Relaxed structures from a DFT study of an O vacancy near the interface of amorphous Al2O3 on amorphous InGaZn4O7

They can include metastable forms and reference structures, such as a clean host or a free molecule. Learned potentials proposed many of the starting structures, and made any amorphous part.

A reaction's end (Al52Ga11H2In11O154Zn44), relaxed in r2SCAN:
274
Lattice="11 0 0 0 11 0 0 0 25.5228" pbc="T T T"
O 2.176 0.315 0.011
Al 3.619 1.343 0.066
Zn 3.567 4.388 0.054
Zn 0.552 1.315 0.223
O 5.521 3.888 0.173
O 8.559 7.741 0.171
Al 10.687 4.564 0.361
Zn 2.238 6.975 0.399
Zn 10.513 7.896 0.44
Zn 5.086 8.63 0.396
Ga 6.643 0.495 0.523
O 7.002 9.724 0.586
In 7.56 5.804 0.673
O 3.205 8.839 0.796
Zn 8.614 2.299 1.435
O 2.988 5.595 1.442
O 6.008 7.191 1.437
O 3.951 1.873 1.719
O 10.418 1.553 1.843
O 6.867 1.367 2.125
O 7.756 3.979 2.073
O 0.873 7.601 2.086
In 7.749 8.445 2.126
O 10.853 4.465 2.15
In 5.694 3.194 2.283
Zn 4.455 6.518 2.39
Zn 1.351 5.695 2.589
O 8.69 6.591 2.559
Zn 2.359 8.905 2.638
Zn 10.73 10.89 2.808
O 9.545 9.361 2.945
O 1.676 10.682 3.039
Ga 3.048 0.955 3.071
Zn 0.33 2.769 3.178
O 4.86 4.875 3.324
Zn 10.486 7.685 3.53
In 8.941 4.816 3.646
O 3.795 7.916 3.62
O 6.957 9.603 3.637
O 2.157 2.436 3.816
O 4.404 10.988 3.834
Zn 6.309 0.635 3.862
O 5.486 2.52 4.393
O 1.954 5.474 4.448
Zn 5.268 8.972 4.425
Ga 8.647 10.028 4.592
O 10.195 3.364 4.713
In 3.423 3.847 4.683
O 10.284 0.171 4.788
Zn 5.738 5.752 4.824
O 0.916 8.376 4.845
O 9.957 6.304 5.029
Zn 2.602 7.315 5.073
O 7.68 0.458 5.345
O 7.563 5.022 5.279
Zn 1.004 10.319 5.255
O 6.352 7.395 5.527
Zn 4.311 0.529 5.719
In 0.378 4.832 5.746
O 8.916 8.644 5.778
Zn 9.435 1.598 5.899
Ga 8.119 6.871 5.904
O 4.652 4.675 6.099
O 2.454 0.251 6.178
In 6.453 3.254 6.189
O 5.121 9.784 6.191
O 1.849 3.6 6.639
In 10.738 7.943 6.6
O 3.262 7.777 6.82
Zn 6.682 10.827 6.92
Zn 1.548 1.672 7.011
O 5.415 1.479 7.051
O 8.2 2.479 7.14
Zn 5.348 8.173 7.2
O 0.589 6.17 7.425
O 0.751 9.535 7.413
Zn 2.805 9.63 7.438
O 10.724 1.522 7.563
O 8.766 6.905 7.714
Zn 4.692 5.139 7.981
O 6.252 4.055 8.224
Zn 2.36 6.822 8.204
O 6.803 9.669 8.448
Zn 9.702 2.887 8.523
Ga 1.978 3.863 8.503
O 5.617 6.792 8.477
Zn 4.252 1.224 8.584
Zn 0.047 10.882 8.6
Zn 6.988 2.356 8.796
O 2.57 2.147 8.858
Zn 7.302 5.64 8.867
Zn 10.24 5.727 8.93
O 3.867 10.338 8.915
O 3.109 5.164 9.096
In 8.385 8.524 9.143
O 8.791 4.479 9.342
O 0.404 4.022 9.409
O 9.547 10.162 9.683
O 2.344 7.808 9.807
O 5.68 1.428 9.968
O 8.578 2.038 10.037
Zn 5.74 10.296 10.072
O 1.207 0 10.198
O 10.409 7.169 10.22
Zn 5.52 7.39 10.304
O 7.525 7.102 10.388
In 2.877 9.662 10.697
Ga 8.592 0.397 10.847
In 2.146 1.734 10.953
Ga 1.066 7.298 10.993
Ga 8.413 3.655 11.106
Zn 3.461 5.133 11.174
O 4.79 8.93 11.239
Zn 10.841 9.994 11.317
Ga 5.396 2.506 11.437
O 6.602 3.923 11.364
Zn 0.385 4.41 11.37
O 7.199 10.401 11.367
O 3.678 3.212 11.453
Zn 8.947 6.931 11.723
O 9.576 4.936 11.834
O 4.896 6.249 11.758
O 3.441 0.366 11.893
O 1.673 5.805 11.99
O 1.189 8.823 12.02
O 9.855 0.372 12.168
O 0.719 2.675 12.162
Zn 6.306 5.31 12.746
O 9.34 8.598 12.67
O 8.445 2.478 12.765
Zn 4.715 7.851 12.928
Zn 7.719 9.578 13.021
Ga 10.187 1.947 13.113
O 5.635 1.71 13.19
Al 4.122 0.597 13.48
O 7.88 6.179 13.595
Zn 10.982 8.619 13.639
H 5.119 4.696 13.728
Zn 9.549 5.231 13.778
O 2.988 7.526 13.842
Al 1.89 6.119 13.925
Zn 1.554 2.657 14.121
Zn 4.245 3.386 14.078
O 0.111 6.666 14.142
O 6.301 8.313 14.105
Ga 7.199 2.44 14.158
O 2.513 4.458 14.232
O 0.21 1.22 14.415
O 3.222 1.74 14.388
O 10.366 3.66 14.385
O 4.209 10.008 14.357
H 7.04 3.958 14.517
O 7.208 10.618 14.617
O 1.223 9.587 14.84
Al 2.856 8.898 14.934
Al 7.525 7.277 14.961
Al 5.784 9.736 15.257
Al 0.359 10.969 15.561
O 7.874 1.836 15.821
O 9.068 7.737 15.849
O 1.687 6.12 15.938
Al 8.121 0.132 16.005
O 5.031 3.159 15.973
O 4.25 5.59 16.033
Al 0.017 6.769 15.974
O 9.708 10.371 15.971
Al 10.668 3.735 16.085
Al 2.66 4.617 16.097
O 1.405 3.276 16.25
O 6.71 6.361 16.205
Al 5.858 4.767 16.251
O 5.342 0.104 16.567
O 10.081 5.386 16.578
O 3.205 8.379 16.584
O 6.436 8.871 16.698
O 0.912 0.549 17.047
Al 4.918 1.766 17.039
Al 9.701 8.932 17
O 7.405 4.167 17.093
O 0.305 8.185 17.082
O 9.831 2.877 17.302
Al 3.541 6.48 17.446
Al 1.637 2.01 17.5
Al 7.963 2.5 17.552
Al 8.629 5.303 17.633
Al 6.439 7.419 17.793
Al 1.917 8.622 17.812
O 7.735 10.973 17.761
O 3.332 1.56 17.866
O 2.972 4.71 17.887
Al 6.082 10.205 17.99
O 6.177 2.293 18.23
O 5.072 6.434 18.418
O 7.816 6.578 18.559
O 2.461 7.197 18.648
O 9.461 9.401 18.696
O 2.22 10.029 18.805
O 1.116 2.894 18.937
O 8.78 1.878 19.134
Al 10.212 3.032 19.139
O 5.923 8.758 19.06
Al 3.331 0.352 19.201
O 9.226 4.566 19.183
O 5.083 0.094 19.331
Al 8.928 0.114 19.264
Al 2.491 4.154 19.472
Al 5.755 3.071 19.733
O 3.949 3.105 20.085
O 6.478 4.665 20.088
O 1.141 5.271 20.083
Al 5.209 5.898 20.108
O 0.738 8.393 20.144
Al 10.01 8.492 20.088
Al 8.192 5.609 20.198
O 10.677 0.228 20.263
Al 2.031 6.944 20.35
Al 1.197 10.131 20.402
O 9.324 6.992 20.495
O 3.575 5.573 20.64
Al 5.024 8.63 20.585
O 7.739 10.769 20.576
O 2.46 0.414 20.765
Al 6.089 0.325 20.868
O 10.558 2.992 20.966
O 3.299 8.33 20.996
O 5.893 2.046 21.16
O 5.857 7.145 21.196
Al 0.581 4.336 21.44
Al 10.751 1.389 21.688
O 9.535 9.182 21.669
O 5.298 9.963 21.679
Al 4.235 2.627 21.846
O 2.208 3.732 22.053
O 8.374 5.541 22.061
O 1.833 6.623 22.154
Al 9.029 7.289 22.22
Al 8.393 10.46 22.248
O 0.96 10.058 22.351
O 9.231 1.105 22.531
Al 3.289 5.324 22.52
Al 2.359 0.302 22.568
O 3.96 1.135 22.768
O 4.721 4.077 22.81
Al 2.97 8.06 22.769
O 1.077 1.592 22.948
O 6.834 0.305 23.021
O 10.794 4.791 22.976
O 7.625 7.947 23.009
Al 5.973 7.213 23.099
O 4.211 6.818 23.168
O 10.442 7.481 23.295
O 7.556 3.362 23.405
Al 8.964 4.559 23.362
Al 10.621 9.304 23.379
Al 5.069 10.557 23.404
O 3.255 9.839 23.502
Al 7.902 1.642 23.566
Al 0.825 6.34 23.678
Al 1.653 3.241 23.789
O 8.968 9.936 23.914
Al 6.042 4.207 24.004
O 2.279 5.072 24.095
O 5.747 8.855 24.111
O 6.538 5.872 24.214
O 1.94 7.854 24.244
Al 7.697 8.885 24.57
O 3.039 2.728 24.764
Al 2.123 9.568 25.027
O 5.044 0.406 25.1
O 0.404 3.144 25.121
O 9.077 4.713 25.142
O 0.301 9.536 25.091
O 8.023 1.465 25.291
O 0.342 6.132 25.441

A reaction's end (Al52Ga11H2In11O154Zn44), relaxed in HSE06:
274
Lattice="11 0 0 0 11 0 0 0 25.5228" pbc="T T T"
Al 3.627 1.36 0.026
Zn 3.581 4.407 0.034
Zn 0.563 1.347 0.206
O 5.535 3.906 0.156
O 8.562 7.756 0.152
Al 10.697 4.588 0.342
Zn 2.223 7.002 0.401
Zn 10.516 7.909 0.424
Zn 5.093 8.629 0.371
Ga 6.65 0.498 0.498
O 7.012 9.731 0.563
In 7.574 5.817 0.661
O 3.208 8.853 0.777
Zn 8.623 2.287 1.417
O 3 5.617 1.42
O 6.013 7.196 1.411
O 3.966 1.871 1.683
O 10.434 1.55 1.831
O 6.876 1.359 2.099
O 7.777 3.974 2.057
O 10.875 4.478 2.122
O 0.879 7.601 2.086
In 7.752 8.445 2.098
In 5.724 3.197 2.263
Zn 4.466 6.52 2.382
O 8.658 6.578 2.532
Zn 1.371 5.697 2.58
Zn 2.376 8.911 2.633
Zn 10.745 10.887 2.812
O 9.54 9.356 2.927
Ga 3.057 0.961 3.035
O 1.691 10.693 2.987
Zn 0.336 2.787 3.158
O 4.875 4.873 3.308
Zn 10.495 7.697 3.539
In 8.939 4.822 3.637
O 3.796 7.905 3.625
O 6.951 9.563 3.623
O 4.405 0.011 3.824
Zn 6.307 0.636 3.847
O 2.184 2.448 3.785
O 5.553 2.539 4.352
O 1.966 5.457 4.445
Zn 5.294 8.919 4.454
In 3.439 3.852 4.637
Ga 8.635 9.993 4.574
O 10.203 3.378 4.684
O 10.266 0.141 4.783
Zn 5.75 5.707 4.846
O 0.915 8.355 4.861
O 9.974 6.277 5.007
Zn 2.608 7.31 5.088
O 7.666 0.404 5.342
O 7.581 5.018 5.28
Zn 0.95 10.28 5.321
O 6.332 7.358 5.579
Zn 4.252 0.458 5.706
In 0.389 4.816 5.73
O 8.927 8.591 5.727
Zn 9.414 1.542 5.918
Ga 8.107 6.851 5.913
O 4.641 4.623 6.089
O 2.411 0.211 6.208
In 6.442 3.202 6.184
O 5.065 9.728 6.202
In 10.718 7.89 6.598
O 1.814 3.585 6.659
O 3.242 7.72 6.859
Zn 6.625 10.789 6.899
O 5.367 1.438 6.999
Zn 1.529 1.663 7.02
O 8.179 2.433 7.141
Zn 5.35 8.134 7.271
O 0.56 6.136 7.426
O 0.719 9.48 7.408
Zn 2.791 9.577 7.453
O 10.703 1.471 7.571
O 8.753 6.916 7.722
Zn 4.683 5.099 7.979
O 6.252 4.021 8.187
Zn 2.332 6.776 8.245
O 6.765 9.584 8.406
Zn 9.7 2.84 8.544
Ga 1.974 3.828 8.518
Zn 4.24 1.163 8.56
O 5.584 6.733 8.564
Zn 0.035 10.825 8.605
O 2.557 2.103 8.846
Zn 6.997 2.352 8.812
Zn 7.301 5.604 8.853
O 3.843 10.28 8.949
Zn 10.236 5.703 8.96
O 3.109 5.117 9.117
In 8.337 8.509 9.186
O 8.787 4.44 9.343
O 0.402 3.99 9.42
O 9.539 10.121 9.69
O 5.695 1.337 9.901
O 2.308 7.755 9.851
O 8.571 2.011 10.083
Zn 5.707 10.189 10.061
O 1.186 10.951 10.2
O 10.414 7.112 10.274
O 7.532 7.051 10.398
Zn 5.54 7.211 10.45
In 2.858 9.59 10.723
Ga 8.578 0.346 10.833
In 2.137 1.674 10.931
Ga 8.418 3.647 11.121
Ga 1.054 7.255 11.06
Zn 3.479 5.048 11.248
O 6.594 3.831 11.315
O 4.762 8.8 11.261
O 7.245 10.235 11.275
Ga 5.396 2.398 11.376
O 3.696 3.12 11.381
Zn 0.409 4.379 11.38
Zn 10.834 10.025 11.37
Zn 8.923 6.914 11.747
O 9.598 4.912 11.836
O 3.33 0.277 11.927
O 1.702 5.765 12.046
O 4.952 6.068 12
O 1.153 8.803 12.045
O 9.794 0.406 12.202
O 0.756 2.642 12.152
O 9.322 8.564 12.728
O 5.722 1.367 12.947
O 8.468 2.614 12.907
Zn 6.324 5.014 12.943
Zn 4.742 7.787 13.005
Zn 7.709 9.585 13.033
Ga 10.218 1.984 13.142
Al 4.152 0.559 13.432
O 7.888 6.12 13.62
Zn 10.974 8.59 13.679
Zn 9.676 5.286 13.761
O 2.984 7.551 13.871
Ga 6.975 2.456 14.028
Al 1.993 6.081 13.993
Zn 1.704 2.667 14.108
O 6.316 8.314 14.135
Zn 4.566 3.445 14.212
O 2.776 4.458 14.234
O 0.206 6.665 14.213
O 0.296 1.254 14.396
O 3.44 1.819 14.362
O 10.62 3.752 14.373
O 4.202 10.009 14.382
O 7.204 10.624 14.629
Al 7.557 7.275 14.944
Al 2.829 8.937 14.934
O 1.197 9.618 14.854
H 8.519 3.903 15.068
H 8.021 4.455 15.068
Al 5.781 9.755 15.262
Al 0.349 0.014 15.559
O 7.691 1.925 15.792
O 9.056 7.811 15.823
Al 8.075 0.221 15.999
O 4.282 5.787 15.966
O 1.787 6.051 15.993
Al 0.138 6.757 16.03
O 9.684 10.466 15.975
Al 10.793 3.8 16.096
Al 2.915 4.5 16.116
O 1.519 3.269 16.25
O 4.716 3.407 16.291
O 6.816 6.402 16.264
O 5.32 0.175 16.578
O 10.121 5.437 16.609
O 3.131 8.418 16.592
Al 5.721 5.015 16.7
O 6.375 8.919 16.721
Al 9.703 8.984 16.957
O 0.906 0.568 17.051
Al 4.873 1.818 17.102
O 0.308 8.207 17.091
O 9.806 2.948 17.223
O 7.316 4.234 17.242
Al 3.409 6.571 17.32
Al 1.644 2.014 17.516
Al 7.922 2.561 17.543
Al 8.622 5.366 17.624
O 7.709 0.004 17.752
Al 6.465 7.478 17.799
O 3.313 1.562 17.933
O 3.032 4.788 17.899
Al 1.888 8.686 17.864
Al 6.045 10.244 17.99
O 6.165 2.298 18.262
O 5.157 6.28 18.273
O 7.828 6.636 18.599
O 2.505 7.262 18.661
O 9.464 9.435 18.667
O 2.214 10.082 18.836
O 1.102 2.962 18.898
O 5.83 8.741 19.034
O 8.805 1.907 19.072
Al 10.213 3.079 19.095
Al 8.922 0.144 19.232
O 9.241 4.609 19.163
Al 3.338 0.371 19.254
O 5.085 0.102 19.363
Al 2.52 4.212 19.456
Al 5.762 3.091 19.761
O 3.956 3.144 20.088
O 6.494 4.679 20.102
O 1.168 5.307 20.073
Al 5.231 5.911 20.056
O 0.745 8.433 20.109
Al 10.014 8.522 20.06
Al 8.217 5.64 20.194
O 10.673 0.256 20.258
Al 2.053 6.974 20.348
Al 1.186 10.169 20.422
O 9.368 7.011 20.49
O 3.599 5.616 20.614
Al 5.003 8.651 20.593
O 7.746 10.8 20.556
O 2.449 0.449 20.792
Al 6.103 0.348 20.903
O 10.565 3.022 20.93
O 3.288 8.362 21.003
O 5.877 2.067 21.177
O 5.852 7.163 21.159
Al 0.599 4.356 21.415
O 9.54 9.201 21.646
Al 10.752 1.427 21.666
O 5.301 9.975 21.681
Al 4.21 2.657 21.851
O 2.229 3.753 22.033
O 8.395 5.57 22.048
O 1.847 6.642 22.141
Al 9.049 7.317 22.203
Al 8.415 10.488 22.224
O 0.953 10.089 22.355
O 9.236 1.134 22.513
Al 3.303 5.35 22.502
Al 2.348 0.333 22.589
O 3.952 1.158 22.776
O 4.724 4.1 22.808
Al 2.98 8.077 22.767
O 1.068 1.633 22.93
O 6.841 0.328 22.977
O 10.811 4.803 22.954
O 7.634 7.961 22.983
O 4.226 6.84 23.148
Al 5.987 7.225 23.073
Al 8.977 4.587 23.348
O 10.456 7.502 23.278
O 7.571 3.388 23.39
Al 10.628 9.32 23.374
Al 5.065 10.563 23.397
Al 7.902 1.665 23.54
O 3.259 9.851 23.49
Al 0.839 6.357 23.66
Al 1.652 3.279 23.773
O 8.971 9.952 23.89
Al 6.055 4.228 23.99
O 2.287 5.096 24.071
O 5.76 8.867 24.09
O 6.551 5.89 24.196
O 1.948 7.869 24.228
Al 7.702 8.895 24.547
O 3.03 2.753 24.753
Al 2.127 9.581 25.01
O 5.054 0.417 25.075
O 0.406 3.172 25.102
O 9.088 4.743 25.123
O 0.307 9.542 25.079
O 8.015 1.476 25.261
O 0.35 6.153 25.418
O 2.181 0.337 25.474

A reaction's end (Al52Ga11H2In11O154Zn44), relaxed in HSE06:
274
Lattice="11 0 0 0 11 0 0 0 25.5228" pbc="T T T"
Al 3.621 1.337 0.046
Zn 3.574 4.385 0.04
Zn 0.558 1.327 0.2
O 5.522 3.879 0.161
O 8.563 7.751 0.166
Al 10.698 4.574 0.337
Zn 2.235 6.983 0.38
Zn 10.519 7.902 0.416
Zn 5.093 8.63 0.376
Ga 6.647 0.494 0.501
O 7.005 9.725 0.568
In 7.578 5.818 0.666
O 3.204 8.839 0.77
Zn 8.619 2.29 1.42
O 2.998 5.608 1.419
O 6.015 7.197 1.419
O 3.96 1.86 1.7
O 10.433 1.552 1.831
O 6.868 1.364 2.102
O 7.771 3.978 2.06
O 10.873 4.473 2.119
O 0.874 7.601 2.084
In 7.753 8.448 2.105
In 5.717 3.195 2.262
Zn 4.46 6.525 2.375
O 8.658 6.582 2.543
Zn 1.366 5.698 2.569
Zn 2.365 8.913 2.611
Zn 10.735 10.894 2.806
O 9.541 9.361 2.931
O 1.687 10.69 3.03
Ga 3.056 0.963 3.059
Zn 0.335 2.788 3.16
O 4.866 4.873 3.296
Zn 10.492 7.701 3.531
In 8.938 4.823 3.635
O 3.794 7.922 3.61
O 6.961 9.598 3.611
O 2.179 2.453 3.798
O 4.405 0.02 3.852
Zn 6.307 0.658 3.859
O 5.543 2.552 4.362
O 1.962 5.471 4.439
Zn 5.289 8.962 4.413
In 3.439 3.862 4.638
Ga 8.636 10.017 4.574
O 10.205 3.392 4.688
O 10.269 0.162 4.779
Zn 5.758 5.71 4.814
O 0.907 8.376 4.859
O 9.962 6.299 5.007
Zn 2.597 7.329 5.063
O 7.676 0.436 5.341
O 7.581 5.019 5.279
Zn 0.979 10.312 5.265
O 6.34 7.37 5.512
Zn 4.263 0.464 5.746
In 0.386 4.837 5.726
O 8.914 8.623 5.742
Zn 9.414 1.566 5.917
Ga 8.109 6.866 5.889
O 4.643 4.65 6.08
O 2.408 0.233 6.212
In 6.441 3.229 6.19
O 5.134 9.756 6.182
In 10.716 7.925 6.589
O 1.808 3.604 6.662
O 3.227 7.771 6.831
Zn 6.656 10.829 6.917
O 5.374 1.471 7.03
Zn 1.529 1.683 7.03
O 8.173 2.457 7.143
Zn 5.292 8.129 7.168
O 0.559 6.164 7.413
O 0.699 9.503 7.434
Zn 2.737 9.611 7.485
O 10.702 1.502 7.576
O 8.751 6.928 7.702
Zn 4.686 5.134 7.968
O 6.248 4.057 8.202
Zn 2.322 6.811 8.218
Zn 9.682 2.87 8.537
Ga 1.959 3.862 8.518
O 5.612 6.789 8.477
O 6.808 9.724 8.479
Zn 4.238 1.218 8.589
Zn 0.025 10.865 8.621
Zn 6.976 2.374 8.818
O 2.553 2.15 8.878
Zn 7.304 5.642 8.852
O 3.837 10.336 8.919
Zn 10.237 5.721 8.951
O 3.103 5.158 9.086
In 8.348 8.535 9.117
O 8.779 4.472 9.349
O 0.394 4.028 9.429
O 9.524 10.139 9.699
O 2.337 7.811 9.815
O 5.662 1.438 9.973
O 8.563 2.036 10.055
Zn 5.739 10.31 10.102
O 1.204 10.99 10.21
O 10.437 7.139 10.251
Zn 5.523 7.379 10.313
O 7.535 7.119 10.374
In 2.873 9.66 10.703
Ga 8.59 0.39 10.856
In 2.144 1.72 10.966
Ga 1.085 7.29 11.019
Ga 8.409 3.65 11.122
Zn 3.467 5.124 11.191
O 4.78 8.924 11.234
Zn 10.828 9.968 11.32
O 6.601 3.902 11.39
Zn 0.381 4.408 11.396
O 7.188 10.434 11.407
Ga 5.386 2.495 11.454
O 3.674 3.202 11.455
Zn 8.956 6.941 11.714
O 9.566 4.928 11.848
O 4.904 6.245 11.774
O 3.439 0.36 11.901
O 1.683 5.798 12.013
O 1.195 8.821 12.03
O 9.866 0.373 12.156
O 0.725 2.664 12.166
O 9.352 8.603 12.676
O 8.462 2.475 12.79
Zn 6.308 5.296 12.768
Zn 4.712 7.856 12.935
Zn 7.729 9.579 13.037
Ga 10.199 1.93 13.113
O 5.628 1.708 13.206
Al 4.113 0.595 13.491
O 7.878 6.181 13.617
Zn 10.996 8.613 13.655
H 5.123 4.71 13.781
Zn 9.547 5.23 13.793
O 2.988 7.534 13.863
Al 1.9 6.121 13.954
Zn 1.544 2.667 14.142
Zn 4.249 3.377 14.113
O 6.304 8.319 14.115
Ga 7.207 2.418 14.169
O 0.124 6.67 14.167
O 2.521 4.463 14.257
O 0.201 1.22 14.431
O 3.211 1.739 14.383
O 10.397 3.674 14.399
O 4.21 10.012 14.375
H 7.033 3.938 14.528
O 7.215 10.618 14.637
O 1.227 9.598 14.862
Al 7.518 7.279 14.978
Al 2.855 8.903 14.954
Al 5.789 9.739 15.267
Al 0.361 10.978 15.581
O 7.876 1.829 15.841
O 9.056 7.746 15.863
Al 8.12 0.127 16.029
O 5.024 3.16 16.005
O 4.25 5.591 16.05
O 1.696 6.12 15.961
Al 0.029 6.768 15.992
O 9.711 10.376 15.99
Al 10.68 3.749 16.096
Al 2.667 4.617 16.116
O 6.703 6.36 16.215
O 1.412 3.283 16.269
Al 5.852 4.768 16.265
O 5.352 0.108 16.58
O 10.081 5.396 16.588
O 3.199 8.379 16.599
O 6.423 8.867 16.706
Al 9.701 8.932 17.006
O 0.914 0.567 17.059
Al 4.929 1.764 17.065
O 7.405 4.169 17.093
O 0.303 8.184 17.09
O 9.832 2.904 17.309
Al 1.645 2.018 17.516
Al 3.537 6.482 17.454
Al 7.972 2.51 17.557
Al 8.63 5.297 17.64
Al 6.438 7.416 17.799
Al 1.912 8.618 17.823
O 7.736 10.954 17.775
O 3.338 1.557 17.88
O 2.979 4.712 17.901
Al 6.085 10.198 17.996
O 6.191 2.296 18.247
O 5.068 6.442 18.426
O 7.812 6.57 18.562
O 2.455 7.194 18.653
O 9.472 9.401 18.701
O 2.216 10.027 18.807
O 1.12 2.903 18.947
O 8.798 1.868 19.119
Al 10.216 3.035 19.141
O 5.932 8.755 19.066
Al 3.333 0.341 19.202
O 9.22 4.564 19.192
O 5.084 0.089 19.331
Al 8.934 0.109 19.265
Al 2.499 4.16 19.484
Al 5.758 3.077 19.742
O 3.956 3.112 20.093
O 6.475 4.67 20.092
O 1.147 5.272 20.088
Al 5.209 5.902 20.11
O 0.743 8.395 20.147
Al 10.017 8.495 20.091
Al 8.19 5.615 20.197
O 10.678 0.225 20.264
Al 2.038 6.941 20.351
Al 1.196 10.134 20.402
O 9.318 7.001 20.491
O 3.579 5.572 20.642
Al 5.033 8.628 20.586
O 7.744 10.775 20.576
O 2.461 0.41 20.76
Al 6.094 0.326 20.866
O 10.56 2.989 20.965
O 3.312 8.323 20.992
O 5.893 2.046 21.161
O 5.862 7.144 21.198
Al 0.586 4.331 21.436
Al 10.758 1.385 21.683
O 9.536 9.183 21.667
O 5.304 9.966 21.672
Al 4.239 2.629 21.846
O 2.214 3.732 22.045
O 8.38 5.546 22.055
O 1.844 6.622 22.147
Al 9.032 7.291 22.215
Al 8.401 10.467 22.243
O 0.957 10.071 22.345
O 9.238 1.107 22.528
Al 3.292 5.322 22.515
Al 2.361 0.305 22.56
O 3.96 1.136 22.762
O 4.725 4.073 22.814
Al 2.984 8.054 22.758
O 1.082 1.597 22.936
O 6.841 0.308 23.009
O 10.797 4.795 22.965
O 7.632 7.939 23.01
Al 5.98 7.209 23.095
O 4.219 6.813 23.165
O 10.448 7.482 23.279
O 7.567 3.367 23.402
Al 8.969 4.567 23.355
Al 10.625 9.303 23.364
Al 5.071 10.556 23.392
O 3.259 9.838 23.483
Al 7.905 1.645 23.552
Al 0.831 6.341 23.66
Al 1.658 3.246 23.776
O 8.971 9.935 23.904
Al 6.051 4.207 24.001
O 2.282 5.072 24.083
O 5.752 8.855 24.093
O 6.545 5.869 24.216
O 1.945 7.858 24.221
Al 7.701 8.886 24.558
O 3.029 2.725 24.762
Al 2.125 9.569 24.999
O 5.048 0.403 25.084
O 0.402 3.152 25.097
O 9.085 4.729 25.131
O 0.307 9.533 25.07
O 8.021 1.465 25.274
O 0.35 6.141 25.421
O 2.178 0.313 25.509
